Relaxed structures from a DFT study of the gas-phase reaction Ru(C2H5)Cp(CO) + SiH(OSiH3)3 → RuH(Si(OSiH3)3)(C2H5)Cp(CO); second reactant: a molecular model of a hydride, surface modeled: silica

They can include metastable forms and fragments. Learned potentials proposed many of the starting structures.

A free molecule (8 C, 20 H, 4 O, 1 Ru and 4 Si atoms, singlet), relaxed in ωB97X-D3(BJ):
37
pbc="F F F"
Ru -0.381 -0.922 0.279
C -2.276 -0.826 -0.718
H -2.811 -1.737 -0.401
H -2.877 0.021 -0.356
C -2.192 -0.761 -2.241
H -3.195 -0.844 -2.698
H -1.753 0.191 -2.58
H -1.571 -1.567 -2.664
C 0.974 -2.362 1.294
H 1.286 -2.228 2.329
C -0.178 -3.087 0.838
H -0.895 -3.615 1.464
C -0.197 -3.017 -0.584
H -0.959 -3.448 -1.232
C 0.916 -2.244 -1.016
H 1.18 -2.021 -2.048
C 1.651 -1.846 0.15
H 2.581 -1.279 0.161
C -1.333 -0.247 1.714
O -1.928 0.13 2.62
H -0.431 0.362 -0.673
Si -1.339 3.051 0.06
H -2.602 2.427 0.527
H -1.209 2.829 -1.406
H -1.376 4.507 0.337
O -0.054 2.406 0.848
Si 0.833 1.041 0.605
O 1.731 0.905 1.973
Si 1.909 1.909 3.261
H 2.908 1.288 4.168
H 2.399 3.246 2.839
H 0.623 2.064 3.988
O 1.918 1.361 -0.584
Si 2.109 1.133 -2.189
H 0.799 0.993 -2.878
H 2.9 -0.104 -2.432
H 2.842 2.291 -2.754
